Relaxed structures: amorphous Sb40S38Te22

A learned potential made each cell by melting and quenching, and DFT then relaxed it at 0 K.

A cell of the glass, with its volume free (38 S, 40 Sb and 22 Te atoms), relaxed in r2SCAN+rVV10:
100
Lattice="14.4229 0 0 0 14.4229 0 0 0 14.4229" pbc="T T T"
Te 10.545 1.383 0.075
Sb 0.725 11.947 0.081
S 8.697 12.327 0.507
S 8.487 4.689 0.655
S 3.384 10.365 0.654
S 11.62 6.93 1.005
Sb 6.721 11.007 1.149
Sb 7.013 2.71 1.228
S 8.173 8.972 1.347
S 14.207 10.063 1.394
S 4.402 7.093 1.535
Sb 2.019 1.51 1.698
S 13.974 2.447 1.675
Sb 1.919 8.634 1.729
Te 4.867 0.207 1.835
Sb 3.731 4.808 1.992
Sb 12.58 14.107 2.049
Sb 10.804 8.75 2.566
Sb 7.308 7.019 2.663
Te 0.999 13.457 2.72
S 5.935 3.977 3.044
S 11.704 11.987 3.007
Sb 8.715 1.103 3.089
Sb 4.366 12.415 3.537
S 6.714 11.608 3.554
S 9.651 6.892 3.666
Te 9.978 3.515 3.831
S 2.249 9.378 4.094
Sb 13.462 3.703 4.38
Te 0.74 6.17 4.41
Te 12.64 8.146 4.779
Sb 0.06 10.358 4.841
S 12.268 0.755 4.891
S 6.746 7.982 4.938
Sb 5.067 1.471 4.96
Te 3.356 5.286 5.05
Sb 10.557 12.696 5.043
S 7.457 0.933 5.212
Te 1.388 2.306 5.218
S 9.432 10.386 5.225
S 4.363 13.592 5.675
Sb 4.385 7.955 6.032
Sb 14.34 14.386 5.995
Sb 7.716 5.689 6.162
Sb 10.631 2.37 6.353
S 12.445 4.044 6.685
S 12.244 11.88 6.704
Sb 10.953 9.733 7.016
S 5.475 2.291 7.346
S 9.278 7.199 7.371
Sb 7.546 12.53 7.446
Sb 0.768 5.825 7.634
Sb 0.377 9.757 7.76
Te 2.105 11.93 7.77
S 8.745 3.856 7.876
Te 5.485 6.097 7.948
S 2.123 7.931 7.962
Te 5.397 10.138 7.977
S 9.532 14.032 8.08
S 2.26 0.818 8.511
Sb 14.256 1.464 8.456
Sb 3.436 3.026 8.478
S 13.277 7.048 8.608
Sb 10.395 5.407 8.852
Te 9.024 10.717 9.193
Te 5.734 13.871 9.212
Sb 7.148 8.431 9.306
S 13.59 13.851 9.749
Sb 8.483 0.978 9.845
S 0.925 4.731 10.047
Te 11.144 2.36 10.303
Sb 1.419 12.97 10.351
S 4.444 2.647 10.695
Sb 6.711 4.452 10.82
Te 11.852 10.874 10.819
Sb 0.044 6.864 10.864
Te 8.988 6.267 11.203
S 3.619 11.026 11.216
Sb 6.019 11.795 11.152
Te 0.2 10.618 11.601
S 8.904 13.609 11.591
S 3.807 6.187 11.671
S 12.357 6.211 11.916
Sb 11.725 0.199 12.173
Te 14.127 1.986 12.242
S 7.735 2.666 12.241
Sb 2.753 4.023 12.233
Te 6.367 8.751 12.403
Sb 3.564 9.166 12.815
Te 10.603 9.771 13.023
Sb 9.752 3.859 13.078
S 5.456 13.142 13.107
Sb 5.764 5.813 13.204
Te 1.935 0.681 13.331
Sb 12.79 8.058 13.614
Sb 7.646 14.197 13.701
S 4.515 3.66 14.085
Te 0.995 5.7 14.228
Sb 13.276 3.912 14.281
S 12.85 12.911 14.273

A cell of the glass, with its volume free (38 S, 40 Sb and 22 Te atoms), relaxed in r2SCAN+rVV10:
100
Lattice="14.466 0 0 0 14.466 0 0 0 14.466" pbc="T T T"
Te 7.263 0.407 0.288
S 9.032 4.846 0.256
S 4.161 11.81 0.265
S 1.201 0.338 0.454
Te 0.465 4.24 0.646
Te 4.663 1.349 0.956
Sb 11.414 4.745 1.039
Sb 3.918 8.605 1.007
Sb 13.704 9.479 1.06
Te 7.669 8.354 1.576
Sb 14.116 1.743 1.738
S 4.184 6.175 1.725
Sb 10.767 11.724 2.06
S 13.347 11.535 2.34
Sb 4.919 12.873 2.423
Te 1.725 9.516 2.548
Sb 2.559 4.434 2.6
S 12.217 8.209 2.623
S 8.023 12.15 2.648
Te 9.001 2.213 2.936
Sb 7.365 5.921 2.915
S 2.701 13.621 3.291
S 11.234 13.567 3.651
S 1.142 2.007 3.888
S 9.68 5.841 3.945
Te 0.622 6.004 3.93
Sb 6.12 2.678 3.967
Sb 7.614 10.177 4.016
Te 4.784 10.478 4.033
S 12.343 2.846 4.136
Sb 8.94 14.024 4.441
Sb 13.018 9.346 4.625
Sb 1.976 12.05 4.962
Te 5.78 0.1 5.125
S 10.834 10.389 5.142
Sb 10.186 3.366 5.312
Te 6.293 7.104 5.336
Sb 2.785 7.474 5.266
S 4.029 3.724 5.425
Sb 14.073 13.796 5.399
Sb 14.297 3.424 5.459
Sb 9.512 7.47 5.863
S 7.398 3.453 5.967
Te 12.38 6.901 6.212
Sb 3.31 1.039 6.49
S 10.028 0.971 6.539
S 1.74 9.091 6.735
Te 7.979 11.958 6.694
Sb 5.432 4.925 7.035
S 13.716 11.832 6.975
Sb 10.864 11.788 7.212
S 3.096 6.162 7.415
Te 0.154 1.103 7.508
S 5.047 9.504 7.523
Te 3.194 12.781 7.522
Sb 7.758 1.301 7.583
S 8.781 6.145 7.781
Sb 13.805 8.867 8.3
S 4.549 2.021 8.426
Te 11.829 3.813 8.527
Sb 3.345 8.296 8.856
Sb 5.964 11.192 9.048
Sb 0.463 12.702 9.039
S 8.338 3.139 9.146
Te 11.091 9.719 9.189
Sb 0.032 4.348 9.285
Sb 10.657 6.346 9.359
S 5.646 7.125 9.746
S 0.87 10.37 9.812
S 7.797 9.874 10.057
Sb 4.885 0.287 10.155
Te 7.831 14.009 10.242
Te 14.17 6.958 10.412
Sb 5.455 4.755 10.687
S 3.016 4.875 10.927
S 12.674 12.627 10.858
S 10.955 1.26 11.171
S 9.101 5.607 11.201
Sb 8.609 2.029 11.35
Te 4.231 10.465 11.32
S 14.281 3.109 11.419
Sb 6.377 8.623 11.638
Te 2.164 13.907 11.574
Sb 11.867 3.47 11.842
Sb 13.153 10.402 11.801
S 5.178 1.913 11.905
Sb 9.637 11.834 12.473
Sb 14.038 13.848 12.897
S 5.833 5.469 13.012
Sb 2.872 1.751 13.212
Te 2.364 7.873 13.177
Sb 5.905 12.682 13.228
S 11.071 10.047 13.34
Sb 3.385 5.251 13.39
Sb 9.542 6.86 13.37
S 0.16 11.545 13.508
S 7.621 10.966 13.697
S 11.956 6.44 13.778
S 11.943 2.665 14.236
Te 10.474 13.707 14.456

A cell of the glass, with its volume free (38 S, 40 Sb and 22 Te atoms), relaxed in r2SCAN+rVV10:
100
Lattice="14.5314 0 0 0 14.5314 0 0 0 14.5314" pbc="T T T"
S 1.062 10.331 0.033
Sb 9.806 1.713 0.287
Sb 14.021 8.482 0.411
Sb 7.203 6.119 0.536
S 2.164 6.493 0.487
Te 8.134 8.792 0.498
S 11.989 9.868 0.62
Te 4.554 10.916 0.598
Sb 14.146 12.131 0.983
Sb 11.664 4.87 1.104
Te 10.731 13.627 1.08
Te 6.383 13.592 1.416
Sb 4.711 8.266 1.509
Te 7.259 1.664 1.919
S 13.608 0.678 2.04
S 1.646 13.191 1.972
S 10.568 2.928 2.354
Sb 1.316 1.6 2.632
S 10.734 6.57 2.591
Te 0.098 4.27 2.747
Sb 2.126 7.201 2.842
S 14.47 8.432 2.822
Sb 2.782 11.189 2.85
Te 7.771 5.3 3.198
Sb 8.492 8.925 3.34
S 4.199 3.09 3.477
S 8.656 11.408 3.519
Sb 4.973 5.442 3.596
Sb 12.566 2.007 3.886
Te 5.707 8.942 4.024
Sb 11.033 11.814 4.012
S 3.956 12.595 4.485
Sb 5.716 1.398 4.561
Sb 12.313 6.182 4.568
Te 10.676 14.499 4.979
Te 0.742 1.314 5.456
S 7.387 2.838 5.595
Te 14.503 12.514 5.707
S 2.187 9.465 5.808
Te 10.875 4.071 5.852
S 0.318 6.481 6.049
Sb 2.381 3.888 6.054
Sb 14.185 9.679 6.075
Te 4.633 6.02 6.337
Te 10.918 7.959 6.268
Sb 3.234 11.554 6.642
Te 10.828 11.248 6.848
Sb 8.834 6.164 6.951
S 7.194 13.889 7.077
Te 4.05 1.842 7.153
Te 5.723 10.212 7.182
Sb 12.367 13.579 7.261
Sb 6.08 3.784 7.579
Sb 13.681 3.923 7.742
Sb 8.707 0.972 8.131
S 1.622 4.136 8.394
Sb 0.748 6.881 8.399
S 8.286 8.27 8.55
S 14.252 9.37 8.484
Sb 6.979 12.085 8.858
S 9.553 5.044 9.053
S 13.147 5.871 9.156
S 9.831 13.642 9.366
S 6.812 1.79 9.561
S 4.836 13.054 9.656
Te 13.37 1.863 9.753
Te 2.892 9.449 9.888
Sb 11.882 9.982 9.967
S 12.88 12.257 10.108
S 5.112 4.854 10.151
Sb 9.55 7.197 10.308
S 1.667 13.598 10.542
Sb 5.765 8.059 10.552
S 3.253 2.156 10.982
Sb 7.26 3.866 11.045
S 9.801 2.17 11.217
Sb 11.852 3.548 11.383
S 6.457 10.302 11.449
S 1.616 5.593 11.535
Sb 4.256 11.446 11.455
Sb 0.334 11.836 11.569
Sb 10.486 14.353 11.616
S 13.135 8.796 11.731
S 7.652 6.952 11.868
S 10.068 10.463 11.853
Sb 5.232 0.815 11.994
Sb 3.713 4.347 12.322
Sb 2.22 7.901 12.296
Sb 1.434 0.888 12.367
S 8.203 13.986 12.586
S 4.585 7.44 12.721
S 6.219 2.853 13.091
Sb 11.003 8.671 13.167
S 13.985 13.361 13.373
Te 12.695 2.259 13.737
Te 9.489 4.883 13.83
Te 3.527 14.386 14.045
S 2.122 2.998 14.306
Sb 0.427 4.692 14.405
Sb 8.482 12.391 14.478

A cell of the glass, with its volume free (38 S, 40 Sb and 22 Te atoms), relaxed in r2SCAN+rVV10:
100
Lattice="14.5153 0 0 0 14.5153 0 0 0 14.5153" pbc="T T T"
Sb 14.107 4.322 0.076
S 9.231 6.841 0.107
S 13.525 6.976 0.28
Sb 13.611 10.761 0.486
Te 3.587 13.045 0.452
Sb 3.501 4.435 0.939
S 11.212 4.134 1.051
Te 7.636 13.098 1.126
Sb 13.91 0.049 1.327
Te 11.117 0.554 1.462
Sb 3.093 10.51 1.757
Sb 7.428 5.965 1.879
Sb 11.009 6.45 1.909
Te 10.551 10.24 1.914
Sb 4.865 0.583 2.012
S 6.849 8.333 2.318
Te 2.304 7.122 2.687
S 2.685 1.386 2.944
S 1.28 11.261 3.202
Sb 0.708 4.108 3.269
Te 8.021 2.208 3.394
Sb 14.303 8.213 3.452
S 13.896 2.091 3.625
Sb 11.278 2.291 3.708
S 9.221 5.932 3.69
Te 5.244 4.792 3.838
Te 12.116 11.286 3.929
Te 13.059 5.736 4.14
Sb 8.513 8.812 4.088
S 7.478 11.105 4.344
Te 4.917 13.375 4.613
S 4.102 9.546 4.707
Sb 10.107 13.133 4.831
Sb 3.06 0.975 5.36
Sb 3.256 6.3 5.354
Sb 7.44 3.989 5.481
S 1.86 4.208 5.494
Sb 2.157 10.807 5.522
S 11.37 0.602 5.567
S 0.96 14.226 5.694
Sb 7.207 0.222 5.755
S 7.006 8.052 5.998
Te 0.57 8.452 6.107
Sb 6.026 10.315 6.173
S 6.064 2.191 6.638
S 10.544 5.881 7.079
S 10.041 12.194 7.142
Sb 11.526 8.015 7.528
Sb 14.188 5.36 7.616
S 13.629 11.455 7.583
Te 3.468 12.738 8.025
Sb 12.042 13.26 8.179
Sb 0.97 14.1 8.186
S 8.952 3.317 8.3
S 1.899 1.874 8.424
Te 5.043 5.694 8.405
Te 7.048 13.387 8.414
Te 12.981 2.979 8.751
S 2.5 9.134 8.762
S 1.711 5.113 8.898
Sb 7.541 7.005 8.869
Sb 4.905 0.571 9.129
S 13.233 7.108 9.1
Sb 10.715 4.568 9.472
Te 6.354 9.478 9.583
Sb 9.141 1.293 9.778
Sb 2.994 6.998 9.992
Sb 13.561 10.564 9.994
Te 10.303 8.608 10.067
Sb 8.641 10.936 10.413
Sb 3.09 10.881 10.471
S 11.897 12.366 10.474
S 6.88 1.723 10.775
Sb 2.11 2.431 10.85
S 0.882 11.865 10.992
S 10.435 2.64 11.359
Te 3.393 14.472 11.515
Sb 13.806 1.907 11.684
Te 7.784 6.438 11.702
S 0.656 7.875 11.731
S 6.102 12.408 11.865
S 9.3 14.035 12.24
S 13.314 4.278 12.261
Sb 12.835 7.548 12.528
Te 4.225 8.707 12.454
Sb 6.083 4.319 12.599
Sb 7.028 0.093 12.83
S 12.529 10.002 12.895
Te 8.742 10.007 13.146
Sb 9.858 4.696 13.291
S 1.901 4.925 13.582
Sb 1.907 7.756 13.843
S 7.873 3.389 14.046
Sb 6.105 11.189 14.005
S 13.444 12.96 13.952
Te 4.217 2.103 14.084
S 0.281 1.691 14.168
Sb 9.993 12.431 14.207
S 1.558 10.388 14.256
S 5.179 5.907 14.373

A cell of the glass, with its volume free (38 S, 40 Sb and 22 Te atoms), relaxed in r2SCAN+rVV10:
100
Lattice="14.4266 0 0 0 14.4266 0 0 0 14.4266" pbc="T T T"
Sb 6.961 0.492 0.123
Sb 1.563 14.352 0.299
Sb 13.137 5.489 0.398
Sb 10.485 13.281 0.476
S 4.742 3.304 0.799
Sb 13.688 11.241 1.245
S 4.794 14.13 1.164
Sb 1.316 9.16 1.44
S 8.146 13.043 1.354
Sb 2.693 5.241 1.681
S 4.302 7.042 1.707
Sb 10.456 3.367 1.85
S 1.258 12.541 1.927
S 7.493 1.995 2.039
S 11.034 0.681 2.119
S 12.875 3.79 2.205
Te 9.611 6.344 2.257
Te 7.221 9.04 2.332
Te 1.61 1.839 2.428
Sb 4.535 1.481 2.833
Te 0.389 6.916 2.874
Sb 5.383 11.316 2.93
Sb 11.591 8.38 2.986
Te 9.81 10.568 3.167
Sb 8.886 0.578 3.526
Te 12.526 11.416 3.828
S 3.241 4.494 3.931
S 6.561 4.687 3.909
S 3.887 9.689 4.126
S 9.807 2.884 4.259
Sb 4.813 6.42 4.305
S 3.835 13.759 4.361
Sb 1.005 0.189 4.834
S 6.851 11.978 4.788
Sb 8.597 5.546 4.984
Te 12.906 1.534 5.334
Sb 12.332 4.859 5.283
S 0.782 10.866 5.493
S 6.957 1.164 5.744
Te 11.987 7.812 5.857
Te 7.324 8.024 5.909
Sb 3.211 11.029 6.061
Sb 0.49 8.461 6.234
Sb 5.53 13.592 6.169
Te 0.546 4.969 6.286
Sb 5.21 3.088 6.426
S 2.115 1.566 6.511
S 9.58 13.433 6.522
S 4.185 5.691 6.949
Sb 11.934 13.115 7.226
S 11.439 3.953 7.4
Sb 0.031 2.493 7.591
S 3.11 9.106 7.638
Sb 9.203 1.19 7.677
Te 7.685 4.333 7.653
Te 0.912 12.635 8.033
Sb 6.079 6.69 8.095
Sb 9.617 9.737 8.143
Te 7.275 11.307 8.416
S 14.109 8.88 8.504
S 4.674 2.109 8.634
Sb 10.265 5.659 8.701
S 11.429 11.253 8.869
Sb 1.326 6.308 9.222
Te 11.662 0.608 9.301
S 7.652 0.45 9.487
Sb 1.741 10.1 9.517
S 4.101 11.725 9.943
Te 1.957 3.698 10.136
Te 1.647 14.423 10.09
Sb 6.472 2.551 10.254
S 10.106 3.838 10.369
S 9.431 8.823 10.477
Te 13.318 6.244 10.62
S 2.927 7.835 10.651
Sb 5.971 10.25 10.735
Sb 9.445 13.016 10.815
Sb 13.851 13.23 11.442
Sb 11.61 9.497 11.466
Sb 13.84 3.632 11.596
S 5.1 1.231 11.919
Sb 3.294 12.607 12.155
S 4.893 4.999 12.289
Sb 9.758 5.281 12.356
S 11.018 11.691 12.384
Te 7.064 12.251 12.381
S 1.022 11.605 12.509
Te 9.873 0.657 12.777
S 7.039 7.466 12.823
Sb 3.678 2.956 12.96
Sb 2.939 7.712 13.112
S 8.119 3.812 13.421
S 11.567 3.978 13.451
S 0.593 8.306 13.641
Te 13.422 0.481 13.746
S 0.605 4.331 13.657
Te 4.205 10.222 13.661
Te 10.926 8.283 13.98
Sb 8.137 9.318 13.975
Sb 6.404 5.438 14.276

A cell of the glass, with its volume free (38 S, 40 Sb and 22 Te atoms), relaxed in r2SCAN+rVV10:
100
Lattice="14.5673 0 0 0 14.5673 0 0 0 14.5673" pbc="T T T"
S 6.063 0.349 0.215
Sb 4.026 6.016 0.344
S 8.654 7.297 0.293
Te 14.308 7.241 0.527
Te 9.689 10.865 0.502
S 8.016 3.314 0.725
Sb 10.844 8.218 0.99
S 3.778 12.088 1.009
Sb 3.738 0.045 1.087
Te 3.851 3.302 1.085
Te 14.503 10.808 1.059
S 11.019 5.206 1.365
Sb 13.409 13.31 1.624
S 5.786 6.469 1.972
S 8.889 0.07 2.076
S 0.787 0.201 2.13
S 0.028 3.748 2.347
S 11.853 1.503 2.443
Sb 7.166 12.963 2.605
Sb 6.243 4.282 3.077
Sb 9.998 3.735 3.167
Sb 14.284 6.133 3.151
S 2.194 6.461 3.283
S 10.704 8.274 3.483
Sb 10.591 14.283 3.828
Sb 12.139 10.221 3.864
Sb 2.584 4.105 4.044
Sb 13.36 2.53 4.132
Sb 1.62 10.026 4.099
S 8.311 5.322 4.231
Te 5.54 0.1 4.267
Te 5.545 8.947 4.362
S 14.055 8.813 4.483
S 11.818 4.393 4.672
Te 8.479 11.887 4.845
S 0.692 12.216 4.887
S 4.792 4.557 5.052
S 9.537 1.472 5.301
Te 2.397 1.11 5.788
Sb 8.318 7.676 5.832
S 11.323 10.434 6.179
Sb 3.88 7.556 6.324
S 2.139 9.366 6.403
Sb 7.336 14.144 6.384
Te 0.953 4.44 6.493
Sb 2.525 12.921 6.467
Te 12.806 14.282 6.489
S 10.507 6.695 6.817
Sb 5.246 9.96 6.978
S 6.849 6.091 7.147
Sb 10.562 1.008 7.565
Sb 13.191 11.238 7.628
Sb 9.512 4.66 7.711
Te 6.423 2.306 7.828
Sb 0.599 1.409 7.917
S 11.609 3.211 8.059
Te 7.884 9.579 8.065
Sb 3.442 4.365 8.215
Te 13.617 8.284 8.41
Te 5.91 12.781 8.525
S 1.36 13.561 8.528
Sb 4.306 0.653 8.892
Te 10.863 11.71 9.213
Te 2.869 6.839 9.371
Sb 10.899 8.507 9.416
Sb 6.776 6.973 9.453
S 2.392 2.617 9.654
S 2.53 10.071 9.791
Sb 7.458 0.207 10.201
Te 5.891 4.246 10.318
Te 9.415 5.947 10.319
Sb 0.339 4.416 10.593
Sb 0.638 8.786 10.807
S 11.108 0.272 11.068
Te 14.422 11.536 11.14
S 5.246 0.673 11.188
S 14.014 2.13 11.223
Sb 11.632 2.729 11.281
Sb 4.328 9.555 11.459
S 12.943 5.583 11.815
S 11.389 8.907 11.864
Sb 11.703 11.369 11.921
Te 8.266 12.531 11.882
S 4.34 11.998 11.962
S 8.283 1.963 12.123
S 1.645 4.706 12.642
Te 6.014 5.859 12.758
Sb 9.824 0.3 13.169
Sb 8.267 9.166 13.279
S 2.554 0.288 13.472
Te 2.502 8.954 13.538
Sb 6.185 2.644 13.681
Sb 1.915 11.746 13.684
S 11.362 2.558 13.782
Sb 9.692 4.519 13.942
Sb 14.025 4.745 13.881
Sb 5.944 12.021 13.888
S 13.423 14.103 13.863
S 5.995 9.544 14.163
Sb 0.492 1.307 14.449
